Orthorhombic Mg2NiO4 from first principles

This crystal was derived from Mg2PdO4 (Cmmm; itself a constructed crystal) by replacing Pd by Ni.

HSE06: hybrid DFT (VASP), gave the structure
r2SCAN: meta-GGA DFT (VASP), relaxed for itself
RPA@r2SCAN: random-phase approximation (VASP), at the HSE06 geometry

Computing times, on virtual CPUs of a shared Intel Xeon server
Method | k-points | One run
HSE06 (VASP) | 3×3×5 | not given
r2SCAN (VASP) | 6×6×9 | not given
RS-DDH (VASP) | 3×3×5 | not given
RPA@r2SCAN (VASP) | n/a | not given
PBEsol+DMFT (w2dynamics) | 14×8×8 | 9.8 min on 8 CPUs
One run is the wall time to compute the 7-atom cell from scratch, at fixed geometry with those k-points, plus any analysis of its bands, orbitals and charges, which differs between methods. One run of RS-DDH (VASP) leaves out the run for its permittivity. Semilocal runs correct the energies, forces and stresses of HSE06 (VASP) for a coarse k-mesh, and a single run's time leaves them out. The RPA's time for a cell covers about twenty starts of its program, on the primitive cell and several k-meshes, which count as one run. DMFT's k-points and times are for primitive cells, which can have fewer atoms, and one run covers its bands and all the iterations of its loop.

The properties listed below are for a state with no moment on Ni. The RPA's numerical error is about 5 meV per atom in a crystal with a clear gap and 15 in one without, or at times three times that, so it doesn't resolve smaller differences. Its formation energies count from magnetic elements whose own energies can be 0.1 to 0.2 eV per atom off. The HSE06 k-mesh is coarse, which can put its gap about 0.05 eV off.

The crystal is orthorhombic (Cmmm). Its primitive cell in POSCAR format:
Mg2NiO4
1.0
2.9617 -4.1106 0
2.9617 4.1106 0
0 0 2.8613
O Mg Ni
4 2 1
Direct
0.2948 0.2948 0
0.7052 0.7052 0
0.7271 0.2729 0.5
0.2729 0.7271 0.5
0 0.5 0
0.5 0 0
0.5 0.5 0.5

Band gap (eV): HSE06 gives 2.92, r2SCAN gives 1.67
Formation energy (eV/atom): HSE06 gives −2.011, r2SCAN gives −2.198, RPA@r2SCAN gives −2.129
Volume per atom (Å³): HSE06 gives 9.95, r2SCAN gives 9.95
Harmonic-mean electron mass (m_e): HSE06 gives 0.772
Harmonic-mean hole mass (m_e): HSE06 gives 2.21

Local-orbital LDA in the program SIESTA disagrees on the harmonic-mean hole mass, giving 3.29 m_e. TASK in the program GPAW has no result, as it didn't converge within the allowed steps. Dynamical mean-field theory (PBEsol+DMFT in w2dynamics; U = 8.9 eV and J = 0.93 eV on Ni d; a static U of 8 eV on O p) describes the paramagnet at 600 K. Such results depend on U and J, and a gap is typically 0.6 eV off. The paramagnet is an insulator, whose states are 57% Ni d just below the gap and 49% just above. It has a gap of about 1.5 eV and no large unscreened d moment.

At 0 K, the machine-learned potential MACE-MPA-0 finds no imaginary vibration in a supercell of 56 atoms.